Relaxed structures from a DFT study of O at the Σ13 (510)[001] symmetric tilt grain boundary in fcc Cu

They can include metastable forms and reference structures, such as a clean host or a free molecule. Learned potentials proposed many of the starting structures, and made any amorphous part.

A periodic cell (Cu204O), relaxed in r2SCAN with the first 36 atoms held:
205
Lattice="10.727 0 0 0 9.1162 0 0 0 24.288" pbc="T T T"
Cu 2.682 0.606 0
Cu 6.257 0.606 0
Cu 9.833 0.606 0
Cu 0.894 4.289 0
Cu 4.47 4.289 0
Cu 8.045 4.289 0
Cu 2.682 6.128 0
Cu 6.257 6.128 0
Cu 9.833 6.128 0
Cu 0.894 7.963 0
Cu 4.47 7.963 0
Cu 8.045 7.963 0
Cu 2.682 2.718 1.156
Cu 6.257 2.718 1.156
Cu 9.833 2.718 1.156
Cu 0.894 0.916 1.518
Cu 4.47 0.916 1.518
Cu 8.045 0.916 1.518
Cu 2.682 8.123 1.769
Cu 6.257 8.123 1.769
Cu 9.833 8.123 1.769
Cu 0.894 6.397 1.901
Cu 4.47 6.397 1.901
Cu 8.045 6.397 1.901
Cu 0.894 6.397 22.387
Cu 4.47 6.397 22.387
Cu 8.045 6.397 22.387
Cu 2.682 8.123 22.519
Cu 6.257 8.123 22.519
Cu 9.833 8.123 22.519
Cu 0.894 0.916 22.77
Cu 4.47 0.916 22.77
Cu 8.045 0.916 22.77
Cu 2.682 2.718 23.132
Cu 6.257 2.718 23.132
Cu 9.833 2.718 23.132
Cu 2.683 4.809 2.236
Cu 6.256 4.809 2.237
Cu 9.834 4.809 2.239
Cu 0.897 3.077 2.74
Cu 4.47 3.074 2.743
Cu 8.045 3.077 2.74
Cu 2.685 1.209 3.148
Cu 6.256 1.209 3.148
Cu 9.834 1.209 3.145
Cu 0.897 8.509 3.479
Cu 4.471 8.509 3.48
Cu 8.044 8.509 3.479
Cu 2.684 6.78 3.799
Cu 6.256 6.78 3.8
Cu 9.834 6.78 3.799
Cu 0.897 5.11 4.101
Cu 4.471 5.109 4.1
Cu 8.045 5.11 4.101
Cu 2.686 3.373 4.439
Cu 6.258 3.373 4.438
Cu 9.836 3.374 4.435
Cu 0.899 1.577 4.812
Cu 4.472 1.575 4.823
Cu 8.046 1.577 4.812
Cu 2.689 8.903 5.201
Cu 6.257 8.903 5.201
Cu 9.836 8.908 5.193
Cu 4.473 7.149 5.58
Cu 8.044 7.15 5.573
Cu 0.902 7.15 5.573
Cu 2.69 5.41 5.904
Cu 6.257 5.409 5.905
Cu 9.837 5.41 5.904
Cu 0.896 3.677 6.201
Cu 4.474 3.682 6.207
Cu 8.052 3.677 6.201
Cu 2.687 1.937 6.536
Cu 6.262 1.937 6.536
Cu 9.837 1.938 6.529
Cu 0.902 0.183 6.911
Cu 4.475 0.172 6.929
Cu 8.047 0.183 6.911
Cu 2.689 7.51 7.306
Cu 6.26 7.509 7.306
Cu 9.838 7.524 7.279
Cu 0.904 5.72 7.658
Cu 4.475 5.732 7.68
Cu 8.046 5.721 7.657
Cu 2.674 3.983 7.999
Cu 6.278 3.982 7.999
Cu 9.839 3.975 8.009
Cu 0.898 2.301 8.312
Cu 4.477 2.294 8.302
Cu 8.055 2.3 8.313
Cu 2.687 0.57 8.643
Cu 6.266 0.57 8.643
Cu 9.84 0.577 8.627
Cu 0.899 7.884 8.969
Cu 4.476 7.872 9.007
Cu 8.054 7.884 8.969
Cu 9.839 6.045 9.31
Cu 2.658 6.015 9.398
Cu 6.293 6.015 9.397
Cu 4.478 4.286 9.753
Cu 0.865 4.286 9.87
Cu 8.088 4.284 9.87
Cu 2.677 2.685 10.19
Cu 6.277 2.684 10.19
Cu 9.841 2.66 10.207
Cu 0.901 0.956 10.358
Cu 4.477 0.978 10.358
Cu 8.055 0.956 10.358
Cu 2.678 8.171 10.629
Cu 6.277 8.171 10.629
Cu 9.841 8.206 10.609
Cu 0.801 6.39 10.976
Cu 4.476 6.401 10.982
Cu 8.149 6.389 10.975
Cu 6.46 4.747 11.808
Cu 2.491 4.751 11.81
Cu 2.67 1.144 12.135
Cu 6.286 1.143 12.135
Cu 9.842 1.122 12.148
Cu 0.855 2.937 12.14
Cu 4.479 2.868 12.11
Cu 8.102 2.937 12.141
Cu 4.478 8.533 12.139
Cu 0.902 8.492 12.152
Cu 8.054 8.492 12.152
Cu 9.843 4.819 12.313
O 4.477 4.887 12.394
Cu 0.957 6.39 13.302
Cu 7.999 6.39 13.302
Cu 4.479 6.527 13.438
Cu 2.689 8.234 13.692
Cu 6.268 8.236 13.692
Cu 9.841 8.175 13.667
Cu 0.895 0.976 13.926
Cu 4.478 0.992 13.926
Cu 8.062 0.977 13.926
Cu 2.683 2.682 14.08
Cu 6.274 2.681 14.079
Cu 9.843 2.709 14.06
Cu 0.915 4.3 14.397
Cu 8.043 4.299 14.396
Cu 4.481 4.319 14.497
Cu 9.841 6.019 14.869
Cu 2.668 6.076 14.977
Cu 6.289 6.079 14.98
Cu 0.896 7.899 15.312
Cu 8.06 7.9 15.312
Cu 4.479 7.948 15.358
Cu 9.841 0.591 15.64
Cu 2.681 0.607 15.667
Cu 6.274 0.608 15.667
Cu 0.894 2.326 15.966
Cu 4.478 2.327 15.97
Cu 8.06 2.326 15.966
Cu 2.679 3.997 16.272
Cu 6.276 3.998 16.272
Cu 9.841 3.996 16.267
Cu 0.881 5.733 16.615
Cu 4.477 5.748 16.626
Cu 8.074 5.734 16.616
Cu 2.679 7.545 17.012
Cu 6.276 7.546 17.013
Cu 9.841 7.524 16.979
Cu 0.892 0.204 17.374
Cu 4.476 0.221 17.392
Cu 8.059 0.203 17.375
Cu 9.838 1.956 17.748
Cu 2.682 1.961 17.76
Cu 6.268 1.962 17.761
Cu 0.897 3.692 18.082
Cu 4.475 3.695 18.083
Cu 8.053 3.693 18.082
Cu 2.682 5.423 18.376
Cu 6.268 5.423 18.376
Cu 9.839 5.419 18.38
Cu 0.892 7.162 18.712
Cu 4.474 7.167 18.712
Cu 8.057 7.162 18.712
Cu 2.681 8.921 19.098
Cu 6.266 8.921 19.098
Cu 9.836 8.916 19.088
Cu 0.893 1.589 19.477
Cu 4.472 1.595 19.482
Cu 8.051 1.591 19.478
Cu 2.683 3.387 19.852
Cu 6.261 3.387 19.852
Cu 9.836 3.382 19.851
Cu 0.895 5.118 20.185
Cu 4.472 5.121 20.182
Cu 8.048 5.117 20.185
Cu 2.683 6.786 20.486
Cu 6.261 6.786 20.487
Cu 9.835 6.785 20.489
Cu 0.894 8.515 20.81
Cu 4.471 8.517 20.809
Cu 8.049 8.515 20.81
Cu 2.681 1.217 21.144
Cu 6.26 1.218 21.143
Cu 9.834 1.214 21.144
Cu 0.895 3.083 21.549
Cu 4.47 3.086 21.549
Cu 8.046 3.083 21.549
Cu 2.681 4.812 22.052
Cu 6.257 4.812 22.053
Cu 9.832 4.811 22.052

A periodic cell (Cu204O), relaxed in r2SCAN with the first 36 atoms held:
205
Lattice="10.727 0 0 0 9.1162 0 0 0 24.288" pbc="T T T"
Cu 2.682 0.606 0
Cu 6.257 0.606 0
Cu 9.833 0.606 0
Cu 0.894 4.289 0
Cu 4.47 4.289 0
Cu 8.045 4.289 0
Cu 2.682 6.128 0
Cu 6.257 6.128 0
Cu 9.833 6.128 0
Cu 0.894 7.963 0
Cu 4.47 7.963 0
Cu 8.045 7.963 0
Cu 2.682 2.718 1.156
Cu 6.257 2.718 1.156
Cu 9.833 2.718 1.156
Cu 0.894 0.916 1.518
Cu 4.47 0.916 1.518
Cu 8.045 0.916 1.518
Cu 2.682 8.123 1.769
Cu 6.257 8.123 1.769
Cu 9.833 8.123 1.769
Cu 0.894 6.397 1.901
Cu 4.47 6.397 1.901
Cu 8.045 6.397 1.901
Cu 0.894 6.397 22.387
Cu 4.47 6.397 22.387
Cu 8.045 6.397 22.387
Cu 2.682 8.123 22.519
Cu 6.257 8.123 22.519
Cu 9.833 8.123 22.519
Cu 0.894 0.916 22.77
Cu 4.47 0.916 22.77
Cu 8.045 0.916 22.77
Cu 2.682 2.718 23.132
Cu 6.257 2.718 23.132
Cu 9.833 2.718 23.132
Cu 2.682 4.813 2.238
Cu 6.258 4.811 2.236
Cu 9.833 4.812 2.237
Cu 0.895 3.086 2.738
Cu 4.471 3.083 2.739
Cu 8.046 3.083 2.738
Cu 2.684 1.218 3.146
Cu 6.259 1.214 3.145
Cu 9.833 1.219 3.146
Cu 0.896 8.517 3.48
Cu 4.473 8.515 3.479
Cu 8.045 8.515 3.479
Cu 2.685 6.787 3.803
Cu 6.259 6.786 3.8
Cu 9.833 6.787 3.802
Cu 0.896 5.12 4.107
Cu 4.473 5.117 4.103
Cu 8.046 5.117 4.103
Cu 2.685 3.388 4.436
Cu 6.26 3.381 4.438
Cu 9.835 3.387 4.436
Cu 0.897 1.596 4.81
Cu 4.476 1.59 4.813
Cu 8.045 1.59 4.814
Cu 2.69 8.922 5.192
Cu 6.261 8.917 5.202
Cu 9.832 8.922 5.191
Cu 0.898 7.167 5.577
Cu 4.481 7.161 5.578
Cu 8.043 7.161 5.578
Cu 2.692 5.422 5.913
Cu 6.262 5.418 5.907
Cu 9.832 5.422 5.913
Cu 0.899 3.695 6.207
Cu 4.477 3.692 6.209
Cu 8.047 3.691 6.209
Cu 2.692 1.962 6.529
Cu 6.262 1.956 6.544
Cu 9.834 1.962 6.53
Cu 0.9 0.22 6.901
Cu 4.482 0.202 6.917
Cu 8.043 0.202 6.917
Cu 2.698 7.546 7.277
Cu 6.264 7.523 7.311
Cu 9.829 7.547 7.277
Cu 0.901 5.747 7.663
Cu 4.497 5.732 7.675
Cu 8.031 5.732 7.676
Cu 2.7 3.996 8.019
Cu 6.264 3.997 8.023
Cu 9.83 3.996 8.02
Cu 0.902 2.326 8.322
Cu 4.485 2.324 8.325
Cu 8.046 2.324 8.325
Cu 2.698 0.608 8.626
Cu 9.832 0.607 8.625
Cu 6.265 0.59 8.651
Cu 0.902 7.947 8.936
Cu 4.484 7.899 8.981
Cu 8.047 7.899 8.981
Cu 2.709 6.078 9.311
Cu 9.82 6.079 9.311
Cu 6.264 6.019 9.425
Cu 0.903 4.318 9.794
Cu 4.464 4.297 9.894
Cu 8.067 4.298 9.89
Cu 2.698 2.679 10.212
Cu 6.267 2.707 10.228
Cu 9.833 2.678 10.21
Cu 0.903 0.993 10.37
Cu 4.487 0.976 10.368
Cu 8.046 0.975 10.368
Cu 2.692 8.236 10.603
Cu 6.266 8.175 10.629
Cu 9.84 8.234 10.604
Cu 0.902 6.524 10.858
Cu 4.422 6.389 10.989
Cu 8.107 6.387 10.989
O 0.905 4.885 11.897
Cu 6.264 4.817 11.962
Cu 6.269 1.121 12.146
Cu 4.53 2.935 12.149
Cu 8.006 2.94 12.148
Cu 4.479 8.493 12.145
Cu 8.054 8.491 12.145
Cu 2.711 1.143 12.158
Cu 9.821 1.144 12.158
Cu 0.904 2.869 12.183
Cu 0.903 8.532 12.156
Cu 2.892 4.748 12.469
Cu 9.648 4.753 12.485
Cu 0.903 6.404 13.314
Cu 4.577 6.391 13.315
Cu 7.955 6.39 13.316
Cu 2.703 8.17 13.665
Cu 6.267 8.205 13.687
Cu 9.831 8.169 13.666
Cu 0.903 0.977 13.936
Cu 4.479 0.957 13.935
Cu 8.055 0.956 13.936
Cu 2.703 2.687 14.1
Cu 6.267 2.661 14.081
Cu 9.83 2.687 14.101
Cu 4.516 4.287 14.418
Cu 8.018 4.286 14.42
Cu 0.903 4.288 14.538
Cu 2.722 6.015 14.893
Cu 9.81 6.013 14.892
Cu 6.266 6.046 14.983
Cu 0.903 7.873 15.286
Cu 4.48 7.885 15.323
Cu 8.052 7.885 15.324
Cu 2.691 0.57 15.649
Cu 9.839 0.57 15.649
Cu 6.265 0.579 15.664
Cu 0.902 2.294 15.989
Cu 4.479 2.303 15.979
Cu 8.05 2.302 15.979
Cu 2.704 3.983 16.293
Cu 6.265 3.975 16.28
Cu 9.827 3.982 16.293
Cu 0.901 5.734 16.609
Cu 4.472 5.721 16.634
Cu 8.058 5.72 16.634
Cu 2.687 7.509 16.984
Cu 6.265 7.524 17.01
Cu 9.844 7.509 16.983
Cu 0.9 0.172 17.363
Cu 4.473 0.185 17.38
Cu 8.055 0.185 17.38
Cu 2.687 1.936 17.754
Cu 6.263 1.938 17.763
Cu 9.838 1.936 17.755
Cu 0.899 3.682 18.083
Cu 4.477 3.677 18.09
Cu 8.049 3.677 18.09
Cu 2.683 5.411 18.384
Cu 6.263 5.41 18.384
Cu 9.843 5.411 18.384
Cu 0.899 7.149 18.71
Cu 4.47 7.151 18.717
Cu 8.054 7.152 18.716
Cu 2.682 8.902 19.089
Cu 6.261 8.906 19.096
Cu 9.841 8.902 19.089
Cu 0.896 1.574 19.468
Cu 4.469 1.577 19.479
Cu 8.05 1.576 19.479
Cu 2.682 3.373 19.85
Cu 6.26 3.374 19.854
Cu 9.837 3.373 19.851
Cu 0.896 5.109 20.189
Cu 4.469 5.11 20.187
Cu 8.05 5.111 20.187
Cu 2.682 6.779 20.49
Cu 6.26 6.779 20.489
Cu 9.838 6.779 20.49
Cu 0.896 8.508 20.809
Cu 4.47 8.51 20.811
Cu 8.049 8.509 20.811
Cu 2.681 1.209 21.142
Cu 6.258 1.21 21.143
Cu 9.836 1.208 21.142
Cu 0.895 3.074 21.546
Cu 4.469 3.077 21.547
Cu 8.047 3.077 21.548
Cu 2.681 4.809 22.054
Cu 6.256 4.808 22.05
Cu 9.833 4.809 22.054

A periodic cell (Cu204O), relaxed in r2SCAN with the first 36 atoms held:
205
Lattice="10.727 0 0 0 9.1162 0 0 0 24.288" pbc="T T T"
Cu 2.682 0.606 0
Cu 6.257 0.606 0
Cu 9.833 0.606 0
Cu 0.894 4.289 0
Cu 4.47 4.289 0
Cu 8.045 4.289 0
Cu 2.682 6.128 0
Cu 6.257 6.128 0
Cu 9.833 6.128 0
Cu 0.894 7.963 0
Cu 4.47 7.963 0
Cu 8.045 7.963 0
Cu 2.682 2.718 1.156
Cu 6.257 2.718 1.156
Cu 9.833 2.718 1.156
Cu 0.894 0.916 1.518
Cu 4.47 0.916 1.518
Cu 8.045 0.916 1.518
Cu 2.682 8.123 1.769
Cu 6.257 8.123 1.769
Cu 9.833 8.123 1.769
Cu 0.894 6.397 1.901
Cu 4.47 6.397 1.901
Cu 8.045 6.397 1.901
Cu 0.894 6.397 22.387
Cu 4.47 6.397 22.387
Cu 8.045 6.397 22.387
Cu 2.682 8.123 22.519
Cu 6.257 8.123 22.519
Cu 9.833 8.123 22.519
Cu 0.894 0.916 22.77
Cu 4.47 0.916 22.77
Cu 8.045 0.916 22.77
Cu 2.682 2.718 23.132
Cu 6.257 2.718 23.132
Cu 9.833 2.718 23.132
Cu 2.683 4.81 2.239
Cu 6.258 4.81 2.24
Cu 9.834 4.81 2.238
Cu 0.896 3.079 2.741
Cu 4.471 3.08 2.741
Cu 8.047 3.08 2.739
Cu 6.26 1.213 3.147
Cu 9.836 1.213 3.147
Cu 2.684 1.213 3.15
Cu 0.897 8.514 3.479
Cu 4.473 8.514 3.479
Cu 8.049 8.514 3.481
Cu 2.684 6.787 3.801
Cu 6.262 6.785 3.801
Cu 9.835 6.785 3.801
Cu 0.897 5.114 4.103
Cu 4.474 5.114 4.103
Cu 8.05 5.114 4.103
Cu 2.686 3.38 4.44
Cu 6.266 3.378 4.439
Cu 9.834 3.378 4.439
Cu 0.897 1.584 4.816
Cu 4.477 1.583 4.816
Cu 8.051 1.585 4.814
Cu 2.688 8.909 5.203
Cu 6.267 8.914 5.2
Cu 9.838 8.914 5.202
Cu 0.895 7.16 5.575
Cu 4.482 7.16 5.574
Cu 8.053 7.158 5.579
Cu 2.689 5.428 5.902
Cu 6.271 5.417 5.908
Cu 9.836 5.417 5.909
Cu 0.891 3.686 6.203
Cu 4.49 3.686 6.202
Cu 8.053 3.685 6.216
Cu 2.691 1.939 6.534
Cu 6.271 1.947 6.54
Cu 9.837 1.947 6.541
Cu 0.899 0.193 6.919
Cu 4.483 0.192 6.916
Cu 8.055 0.197 6.919
Cu 2.692 7.534 7.3
Cu 6.271 7.528 7.3
Cu 9.839 7.528 7.302
Cu 0.89 5.733 7.666
Cu 4.492 5.734 7.662
Cu 8.056 5.729 7.675
Cu 2.692 3.99 7.936
Cu 6.276 3.987 8.026
Cu 9.837 3.988 8.027
Cu 0.901 2.312 8.313
Cu 4.487 2.31 8.311
Cu 8.057 2.315 8.332
Cu 6.272 0.59 8.646
Cu 9.842 0.59 8.648
Cu 2.693 0.592 8.651
Cu 0.902 7.901 8.985
Cu 4.486 7.902 8.984
Cu 8.057 7.893 8.98
Cu 2.695 6.113 9.321
Cu 6.285 6.043 9.371
Cu 9.826 6.04 9.38
Cu 0.846 4.298 9.838
Cu 4.545 4.297 9.833
Cu 8.056 4.3 9.899
Cu 2.696 2.633 10.168
Cu 6.283 2.702 10.251
Cu 9.834 2.703 10.25
Cu 0.895 0.985 10.38
Cu 4.496 0.985 10.38
Cu 8.059 0.976 10.375
Cu 2.696 8.216 10.639
Cu 6.277 8.202 10.622
Cu 9.839 8.198 10.623
O 2.701 4.615 10.71
Cu 0.855 6.411 10.993
Cu 4.541 6.41 10.994
Cu 8.049 6.39 10.995
Cu 9.825 4.814 12.143
Cu 2.694 1.142 12.165
Cu 6.284 1.136 12.159
Cu 9.835 1.135 12.158
Cu 0.862 2.936 12.2
Cu 4.527 2.933 12.198
Cu 8.062 2.971 12.158
Cu 6.293 4.808 12.18
Cu 0.896 8.5 12.156
Cu 4.495 8.502 12.156
Cu 8.059 8.498 12.155
Cu 2.694 4.81 12.675
Cu 0.843 6.402 13.328
Cu 4.543 6.407 13.33
Cu 8.065 6.392 13.314
Cu 2.695 8.168 13.662
Cu 6.282 8.201 13.69
Cu 9.837 8.201 13.691
Cu 0.904 0.968 13.936
Cu 4.487 0.969 13.937
Cu 8.059 0.974 13.936
Cu 2.695 2.678 14.105
Cu 6.281 2.701 14.073
Cu 9.837 2.699 14.075
Cu 0.887 4.297 14.432
Cu 4.503 4.298 14.43
Cu 8.062 4.299 14.408
Cu 2.693 6.032 14.905
Cu 6.294 6.035 14.931
Cu 9.826 6.036 14.937
Cu 0.906 7.896 15.321
Cu 4.483 7.897 15.321
Cu 8.058 7.891 15.329
Cu 2.694 0.577 15.648
Cu 6.271 0.591 15.657
Cu 9.843 0.591 15.657
Cu 0.903 2.312 15.979
Cu 4.483 2.313 15.979
Cu 8.056 2.32 15.972
Cu 2.693 3.991 16.286
Cu 6.271 3.987 16.28
Cu 9.843 3.985 16.28
Cu 0.903 5.728 16.617
Cu 4.483 5.729 16.614
Cu 8.056 5.722 16.631
Cu 2.693 7.513 16.985
Cu 6.267 7.523 16.994
Cu 9.845 7.524 16.996
Cu 0.904 0.192 17.378
Cu 4.477 0.192 17.378
Cu 8.054 0.196 17.38
Cu 2.69 1.944 17.75
Cu 6.266 1.946 17.758
Cu 9.84 1.945 17.759
Cu 0.901 3.687 18.084
Cu 4.477 3.686 18.083
Cu 8.053 3.683 18.089
Cu 2.691 5.416 18.38
Cu 6.263 5.415 18.382
Cu 9.842 5.415 18.383
Cu 0.903 7.154 18.712
Cu 4.476 7.154 18.712
Cu 8.052 7.156 18.713
Cu 2.688 8.907 19.086
Cu 6.262 8.91 19.091
Cu 9.84 8.909 19.091
Cu 0.899 1.583 19.476
Cu 4.473 1.584 19.476
Cu 8.049 1.583 19.482
Cu 2.686 3.377 19.849
Cu 6.26 3.377 19.851
Cu 9.839 3.378 19.852
Cu 0.899 5.114 20.186
Cu 4.473 5.113 20.187
Cu 8.048 5.114 20.186
Cu 2.687 6.783 20.487
Cu 6.261 6.782 20.488
Cu 9.838 6.783 20.488
Cu 0.898 8.512 20.81
Cu 4.472 8.512 20.809
Cu 8.048 8.512 20.809
Cu 2.684 1.21 21.14
Cu 6.258 1.211 21.142
Cu 9.836 1.211 21.142
Cu 0.896 3.08 21.55
Cu 8.046 3.08 21.549
Cu 4.47 3.08 21.55
Cu 2.682 4.81 22.051
Cu 6.257 4.81 22.052
Cu 9.833 4.81 22.051

A periodic cell (Cu204O), relaxed in r2SCAN with the first 36 atoms held:
205
Lattice="10.727 0 0 0 9.1162 0 0 0 24.288" pbc="T T T"
Cu 2.682 0.606 0
Cu 6.257 0.606 0
Cu 9.833 0.606 0
Cu 0.894 4.289 0
Cu 4.47 4.289 0
Cu 8.045 4.289 0
Cu 2.682 6.128 0
Cu 6.257 6.128 0
Cu 9.833 6.128 0
Cu 0.894 7.963 0
Cu 4.47 7.963 0
Cu 8.045 7.963 0
Cu 2.682 2.718 1.156
Cu 6.257 2.718 1.156
Cu 9.833 2.718 1.156
Cu 0.894 0.916 1.518
Cu 4.47 0.916 1.518
Cu 8.045 0.916 1.518
Cu 2.682 8.123 1.769
Cu 6.257 8.123 1.769
Cu 9.833 8.123 1.769
Cu 0.894 6.397 1.901
Cu 4.47 6.397 1.901
Cu 8.045 6.397 1.901
Cu 0.894 6.397 22.387
Cu 4.47 6.397 22.387
Cu 8.045 6.397 22.387
Cu 2.682 8.123 22.519
Cu 6.257 8.123 22.519
Cu 9.833 8.123 22.519
Cu 0.894 0.916 22.77
Cu 4.47 0.916 22.77
Cu 8.045 0.916 22.77
Cu 2.682 2.718 23.132
Cu 6.257 2.718 23.132
Cu 9.833 2.718 23.132
Cu 2.682 4.81 2.238
Cu 6.257 4.81 2.238
Cu 9.834 4.81 2.236
Cu 0.896 3.077 2.74
Cu 4.469 3.077 2.741
Cu 8.047 3.079 2.737
Cu 2.681 1.211 3.148
Cu 6.257 1.211 3.148
Cu 9.835 1.211 3.148
Cu 0.896 8.511 3.481
Cu 4.469 8.511 3.481
Cu 8.047 8.511 3.48
Cu 2.682 6.783 3.8
Cu 6.257 6.783 3.801
Cu 9.835 6.782 3.801
Cu 0.895 5.112 4.099
Cu 4.47 5.112 4.099
Cu 8.048 5.113 4.101
Cu 2.683 3.375 4.44
Cu 6.259 3.376 4.434
Cu 9.836 3.376 4.434
Cu 0.898 1.579 4.818
Cu 4.469 1.579 4.817
Cu 8.049 1.58 4.813
Cu 2.683 8.906 5.203
Cu 6.259 8.908 5.198
Cu 9.839 8.907 5.201
Cu 0.9 7.15 5.579
Cu 4.468 7.15 5.576
Cu 8.05 7.154 5.576
Cu 2.682 5.413 5.906
Cu 6.259 5.413 5.904
Cu 9.839 5.414 5.906
Cu 0.897 3.685 6.203
Cu 4.473 3.683 6.201
Cu 8.05 3.682 6.198
Cu 2.685 1.941 6.538
Cu 6.26 1.944 6.531
Cu 9.839 1.944 6.535
Cu 0.901 0.183 6.918
Cu 4.47 0.181 6.916
Cu 8.05 0.19 6.909
Cu 2.686 7.514 7.308
Cu 6.257 7.52 7.291
Cu 9.843 7.516 7.301
Cu 0.9 5.731 7.681
Cu 4.47 5.728 7.667
Cu 8.052 5.725 7.663
Cu 2.685 3.997 8.003
Cu 6.274 3.986 7.997
Cu 9.827 3.988 8.002
Cu 0.893 2.305 8.312
Cu 4.482 2.303 8.308
Cu 8.051 2.313 8.315
Cu 6.266 0.58 8.627
Cu 9.837 0.579 8.631
Cu 2.687 0.566 8.652
Cu 0.904 7.882 8.988
Cu 4.472 7.88 8.986
Cu 8.05 7.889 8.96
Cu 2.697 6.017 9.412
Cu 6.271 6.043 9.351
Cu 9.817 6.034 9.38
Cu 0.859 4.304 9.819
Cu 4.519 4.302 9.807
Cu 8.043 4.308 9.881
Cu 2.691 2.664 10.105
Cu 6.286 2.687 10.204
Cu 9.815 2.696 10.209
Cu 8.054 0.963 10.35
Cu 0.879 0.962 10.358
Cu 4.499 0.96 10.357
Cu 6.274 8.2 10.607
Cu 9.826 8.19 10.61
Cu 2.693 8.166 10.652
Cu 0.866 6.38 10.982
Cu 4.536 6.368 10.994
Cu 8.02 6.41 10.978
Cu 9.743 4.856 12.032
Cu 2.691 1.089 12.147
Cu 6.292 1.139 12.146
Cu 9.817 1.14 12.144
Cu 4.676 3.021 12.141
Cu 8.054 2.963 12.144
O 2.691 3.175 12.096
Cu 0.874 8.499 12.145
Cu 4.506 8.499 12.148
Cu 8.054 8.508 12.146
Cu 0.705 3.021 12.151
Cu 6.366 4.858 12.214
Cu 2.689 5.19 12.287
Cu 0.79 6.399 13.317
Cu 4.567 6.413 13.331
Cu 8.088 6.412 13.31
Cu 2.687 8.164 13.639
Cu 6.289 8.208 13.691
Cu 9.826 8.217 13.694
Cu 0.885 0.971 13.929
Cu 4.5 0.972 13.928
Cu 8.055 0.971 13.941
Cu 6.292 2.704 14.075
Cu 9.82 2.698 14.079
Cu 2.692 2.687 14.156
Cu 8.063 4.314 14.409
Cu 0.862 4.316 14.461
Cu 4.523 4.319 14.451
Cu 2.683 6.026 14.861
Cu 6.308 6.048 14.933
Cu 9.817 6.055 14.962
Cu 0.903 7.896 15.312
Cu 4.478 7.901 15.311
Cu 8.056 7.899 15.34
Cu 2.691 0.579 15.629
Cu 6.268 0.595 15.662
Cu 9.84 0.595 15.666
Cu 0.9 2.319 15.972
Cu 4.481 2.321 15.97
Cu 8.053 2.325 15.973
Cu 2.692 4.006 16.276
Cu 6.273 3.995 16.286
Cu 9.834 3.992 16.289
Cu 0.908 5.737 16.617
Cu 4.476 5.739 16.603
Cu 8.052 5.73 16.644
Cu 2.691 7.521 16.976
Cu 6.26 7.529 16.996
Cu 9.847 7.533 17.006
Cu 0.908 0.196 17.374
Cu 4.47 0.197 17.373
Cu 8.05 0.203 17.384
Cu 2.689 1.95 17.747
Cu 6.26 1.953 17.756
Cu 9.843 1.951 17.758
Cu 0.903 3.69 18.086
Cu 4.473 3.692 18.083
Cu 8.051 3.685 18.094
Cu 2.691 5.419 18.377
Cu 6.256 5.42 18.382
Cu 9.844 5.42 18.384
Cu 0.906 7.158 18.712
Cu 4.47 7.157 18.709
Cu 8.049 7.163 18.716
Cu 2.687 8.911 19.086
Cu 6.257 8.914 19.09
Cu 9.841 8.915 19.093
Cu 0.9 1.585 19.475
Cu 4.47 1.587 19.474
Cu 8.048 1.587 19.479
Cu 2.686 3.38 19.849
Cu 6.257 3.381 19.854
Cu 9.838 3.381 19.854
Cu 0.899 5.116 20.188
Cu 4.47 5.116 20.188
Cu 8.046 5.118 20.185
Cu 2.686 6.784 20.488
Cu 6.258 6.785 20.487
Cu 9.838 6.785 20.487
Cu 0.898 8.513 20.809
Cu 4.47 8.514 20.808
Cu 8.046 8.515 20.81
Cu 2.684 1.213 21.141
Cu 6.257 1.213 21.141
Cu 9.836 1.214 21.142
Cu 0.896 3.08 21.549
Cu 8.046 3.081 21.549
Cu 4.469 3.081 21.55
Cu 2.681 4.811 22.052
Cu 6.257 4.811 22.052
Cu 9.832 4.811 22.051
